Relaxed structures from a DFT study of CpH adsorbed on Ru(10-11)

They can include metastable forms and reference structures, such as a clean host or a free molecule. Learned potentials proposed many of the starting structures, and made any amorphous part.

A slab (C5H6Ru56), relaxed in rev-vdW-DF2 with the first 28 atoms held:
67
Lattice="9.7555 0 0 -4.8777 9.4871 0 0 0 22.5" pbc="T T F"
Ru 3.493 0 6
Ru 8.371 1.355 6
Ru 3.493 2.711 6
Ru -1.385 4.066 6
Ru 3.493 5.421 6
Ru -1.385 6.777 6
Ru 3.493 8.132 6
Ru 0.866 0 6.343
Ru 5.743 1.355 6.343
Ru 0.866 2.711 6.343
Ru 5.744 4.066 6.343
Ru 0.866 5.421 6.343
Ru 5.744 6.777 6.343
Ru 0.866 8.132 6.343
Ru 7.241 0 8.058
Ru 2.363 1.355 8.058
Ru 7.241 2.711 8.058
Ru 2.363 4.066 8.058
Ru -2.515 5.421 8.058
Ru 2.363 6.777 8.058
Ru -2.515 8.132 8.058
Ru 4.614 0 8.401
Ru -0.264 1.355 8.401
Ru 4.614 2.711 8.401
Ru -0.264 4.066 8.401
Ru 4.614 5.421 8.401
Ru -0.264 6.777 8.401
Ru 4.614 8.132 8.401
Ru 6.106 1.36 10.133
Ru 6.094 4.071 10.147
Ru 1.218 5.43 10.148
Ru 1.226 8.142 10.134
Ru 1.217 0.007 10.16
Ru 1.22 2.711 10.158
Ru 6.098 6.788 10.157
Ru 8.368 0.004 10.479
Ru 3.471 1.356 10.495
Ru 8.356 2.709 10.492
Ru 3.467 4.062 10.491
Ru -1.405 5.436 10.491
Ru 3.476 6.791 10.49
Ru -1.405 8.142 10.497
Ru 5.018 0.007 12.144
Ru 5.02 2.716 12.148
Ru 0.127 4.095 12.138
Ru 5.008 5.404 12.135
Ru 0.141 6.784 12.148
Ru 0.16 1.378 12.202
Ru 5.038 8.119 12.205
Ru 7.189 1.383 12.45
Ru 2.381 2.776 12.427
Ru 7.213 4.079 12.422
Ru 2.34 5.421 12.419
Ru -2.493 6.724 12.429
Ru 2.426 0.006 12.467
Ru 2.31 8.12 12.452
C 8.758 0.749 14.047
C 3.884 8.746 14.049
C 0.364 1.213 14.324
C 5.247 8.289 14.327
H 2.293 0.013 14.425
H 7.898 1.301 14.51
H 3.025 8.191 14.509
C 1.19 0.01 14.757
H 0.519 2.165 14.839
H 5.408 7.338 14.842
H 1.354 0.012 15.855

A slab (C5H6Ru56), relaxed in rev-vdW-DF2 with the first 28 atoms held:
67
Lattice="9.7555 0 0 -4.8777 9.4871 0 0 0 22.5" pbc="T T F"
Ru 3.493 0 6
Ru 8.371 1.355 6
Ru 3.493 2.711 6
Ru -1.385 4.066 6
Ru 3.493 5.421 6
Ru -1.385 6.777 6
Ru 3.493 8.132 6
Ru 0.866 0 6.343
Ru 5.743 1.355 6.343
Ru 0.866 2.711 6.343
Ru 5.744 4.066 6.343
Ru 0.866 5.421 6.343
Ru 5.744 6.777 6.343
Ru 0.866 8.132 6.343
Ru 7.241 0 8.058
Ru 2.363 1.355 8.058
Ru 7.241 2.711 8.058
Ru 2.363 4.066 8.058
Ru -2.515 5.421 8.058
Ru 2.363 6.777 8.058
Ru -2.515 8.132 8.058
Ru 4.614 0 8.401
Ru -0.264 1.355 8.401
Ru 4.614 2.711 8.401
Ru -0.264 4.066 8.401
Ru 4.614 5.421 8.401
Ru -0.264 6.777 8.401
Ru 4.614 8.132 8.401
Ru 1.232 2.717 10.14
Ru 1.214 5.425 10.147
Ru 1.22 8.137 10.149
Ru 1.216 0.012 10.151
Ru 6.112 1.359 10.171
Ru 6.11 4.076 10.167
Ru 6.092 6.782 10.158
Ru 8.35 0.001 10.485
Ru 3.494 1.367 10.483
Ru 8.347 2.702 10.471
Ru 3.508 4.069 10.496
Ru -1.413 5.426 10.49
Ru 3.475 6.78 10.491
Ru -1.41 8.131 10.481
Ru 0.129 1.354 12.129
Ru 0.143 4.068 12.13
Ru 0.127 6.773 12.146
Ru 0.114 9.463 12.139
Ru 4.959 2.724 12.177
Ru 4.989 5.462 12.173
Ru 4.989 8.158 12.15
Ru 2.341 0.009 12.421
Ru 2.32 2.711 12.412
Ru 2.328 5.428 12.417
Ru -2.532 6.826 12.42
Ru 2.329 8.12 12.427
Ru 7.24 1.369 12.505
Ru 7.294 4.122 12.493
C 5.042 2.648 14.321
C 6.3 1.854 14.414
H 4.767 4.869 14.407
C 7.404 2.811 14.486
C 6.863 4.16 14.573
H 4.144 2.172 14.735
H 8.404 2.553 14.834
C 5.377 4.042 14.852
H 6.332 0.902 14.956
H -2.307 4.937 15.074
H 5.175 4.103 15.945

A slab (C5H6Ru56), relaxed in rev-vdW-DF2 with the first 28 atoms held:
67
Lattice="9.7555 0 0 -4.8777 9.4871 0 0 0 22.5" pbc="T T F"
Ru 3.493 0 6
Ru 8.371 1.355 6
Ru 3.493 2.711 6
Ru -1.385 4.066 6
Ru 3.493 5.421 6
Ru -1.385 6.777 6
Ru 3.493 8.132 6
Ru 0.866 0 6.343
Ru 5.743 1.355 6.343
Ru 0.866 2.711 6.343
Ru 5.744 4.066 6.343
Ru 0.866 5.421 6.343
Ru 5.744 6.777 6.343
Ru 0.866 8.132 6.343
Ru 7.241 0 8.058
Ru 2.363 1.355 8.058
Ru 7.241 2.711 8.058
Ru 2.363 4.066 8.058
Ru -2.515 5.421 8.058
Ru 2.363 6.777 8.058
Ru -2.515 8.132 8.058
Ru 4.614 0 8.401
Ru -0.264 1.355 8.401
Ru 4.614 2.711 8.401
Ru -0.264 4.066 8.401
Ru 4.614 5.421 8.401
Ru -0.264 6.777 8.401
Ru 4.614 8.132 8.401
Ru 1.223 -0.001 10.135
Ru 6.099 6.792 10.134
Ru 6.101 1.357 10.156
Ru 1.221 2.715 10.151
Ru 6.1 4.078 10.15
Ru 1.225 5.435 10.158
Ru 1.22 8.14 10.167
Ru 8.361 0.009 10.484
Ru 3.476 1.355 10.488
Ru 8.348 2.721 10.482
Ru 3.471 4.067 10.482
Ru -1.401 5.431 10.484
Ru 3.482 6.782 10.483
Ru -1.409 8.136 10.495
Ru 0.128 1.368 12.146
Ru 5.002 2.727 12.139
Ru 0.123 4.061 12.139
Ru 5.004 5.426 12.143
Ru 5.007 8.14 12.147
Ru 5.029 0.014 12.184
Ru 0.15 6.771 12.184
Ru 7.241 1.374 12.424
Ru 2.335 2.739 12.42
Ru 7.213 4.052 12.418
Ru 2.364 5.414 12.427
Ru 2.392 8.137 12.432
Ru 2.362 0.035 12.52
Ru -2.515 6.754 12.518
C -1.15 7.393 14.143
C -1.148 8.884 14.142
H -0.216 6.83 14.378
H -0.211 9.445 14.375
C -2.441 6.942 14.647
C -2.436 9.342 14.648
H 5.501 8.146 15.03
H 2.347 0.826 15.139
H -2.541 5.972 15.138
C -3.17 8.144 15.231
H -3.05 8.142 16.336

A slab (C5H6Ru56), relaxed in rev-vdW-DF2 with the first 28 atoms held:
67
Lattice="9.7555 0 0 -4.8777 9.4871 0 0 0 22.5" pbc="T T F"
Ru 3.493 0 6
Ru 8.371 1.355 6
Ru 3.493 2.711 6
Ru -1.385 4.066 6
Ru 3.493 5.421 6
Ru -1.385 6.777 6
Ru 3.493 8.132 6
Ru 0.866 0 6.343
Ru 5.743 1.355 6.343
Ru 0.866 2.711 6.343
Ru 5.744 4.066 6.343
Ru 0.866 5.421 6.343
Ru 5.744 6.777 6.343
Ru 0.866 8.132 6.343
Ru 7.241 0 8.058
Ru 2.363 1.355 8.058
Ru 7.241 2.711 8.058
Ru 2.363 4.066 8.058
Ru -2.515 5.421 8.058
Ru 2.363 6.777 8.058
Ru -2.515 8.132 8.058
Ru 4.614 0 8.401
Ru -0.264 1.355 8.401
Ru 4.614 2.711 8.401
Ru -0.264 4.066 8.401
Ru 4.614 5.421 8.401
Ru -0.264 6.777 8.401
Ru 4.614 8.132 8.401
Ru 6.097 4.074 10.149
Ru 1.229 5.433 10.145
Ru 1.212 8.139 10.114
Ru 1.216 0 10.163
Ru 6.096 1.354 10.152
Ru 1.214 2.723 10.155
Ru 6.11 6.782 10.152
Ru 3.464 1.373 10.488
Ru 8.346 2.704 10.483
Ru 3.478 4.086 10.502
Ru -1.402 5.421 10.472
Ru 3.479 6.786 10.495
Ru -1.395 8.146 10.47
Ru 3.483 9.456 10.524
Ru 5.009 0.004 12.133
Ru 0.139 1.379 12.139
Ru 5.012 2.718 12.143
Ru 0.124 4.078 12.141
Ru 0.124 6.792 12.125
Ru 5.043 5.413 12.188
Ru 5.023 8.145 12.255
Ru 2.384 0.038 12.433
Ru 7.213 1.379 12.419
Ru 2.339 2.729 12.427
Ru 7.246 4.06 12.422
Ru -2.445 6.768 12.418
Ru 2.325 5.398 12.452
Ru 2.329 8.162 12.527
C 4.515 6.819 14.023
C 3.037 6.855 14.167
H 5.072 5.888 14.302
C 5.052 8.121 14.41
H 2.483 5.952 14.537
C 2.661 8.183 14.639
H 8.809 0.495 14.826
H -3.704 8.181 14.854
C 3.927 8.907 15.077
H 1.735 8.338 15.199
H 4.037 8.833 16.18

A slab (C5H6Ru56), relaxed in rev-vdW-DF2 with the first 28 atoms held:
67
Lattice="9.7555 0 0 -4.8777 9.4871 0 0 0 22.5" pbc="T T F"
Ru 3.493 0 6
Ru 8.371 1.355 6
Ru 3.493 2.711 6
Ru -1.385 4.066 6
Ru 3.493 5.421 6
Ru -1.385 6.777 6
Ru 3.493 8.132 6
Ru 0.866 0 6.343
Ru 5.743 1.355 6.343
Ru 0.866 2.711 6.343
Ru 5.744 4.066 6.343
Ru 0.866 5.421 6.343
Ru 5.744 6.777 6.343
Ru 0.866 8.132 6.343
Ru 7.241 0 8.058
Ru 2.363 1.355 8.058
Ru 7.241 2.711 8.058
Ru 2.363 4.066 8.058
Ru -2.515 5.421 8.058
Ru 2.363 6.777 8.058
Ru -2.515 8.132 8.058
Ru 4.614 0 8.401
Ru -0.264 1.355 8.401
Ru 4.614 2.711 8.401
Ru -0.264 4.066 8.401
Ru 4.614 5.421 8.401
Ru -0.264 6.777 8.401
Ru 4.614 8.132 8.401
Ru 1.221 0.008 10.145
Ru 6.099 1.36 10.141
Ru 6.097 4.072 10.135
Ru 6.096 6.783 10.144
Ru 1.22 8.133 10.149
Ru 1.223 2.725 10.151
Ru 1.221 5.427 10.152
Ru 8.357 0.01 10.489
Ru 3.475 1.359 10.485
Ru 8.349 2.722 10.469
Ru 3.504 4.082 10.494
Ru -1.423 5.423 10.501
Ru 3.5 6.775 10.494
Ru -1.408 8.128 10.49
Ru 5.004 2.681 12.142
Ru 0.157 4.066 12.15
Ru 0.139 6.785 12.141
Ru 5 8.175 12.143
Ru 0.132 9.481 12.142
Ru 0.14 1.375 12.156
Ru 4.993 5.43 12.179
Ru 2.348 0.052 12.413
Ru 7.211 1.31 12.431
Ru 2.362 2.724 12.424
Ru 2.328 5.434 12.416
Ru 2.341 8.13 12.42
Ru 7.259 4.037 12.539
Ru -2.488 6.839 12.513
H -1.148 2.645 12.974
C 5.237 5.49 14.322
C 6.084 4.296 14.489
C 6.132 6.654 14.472
C -2.309 4.716 14.65
C -2.278 6.181 14.633
H 5.69 3.342 14.84
H 4.23 5.514 14.752
H 5.778 7.624 14.824
H -1.525 4.116 15.111
H -1.462 6.759 15.066
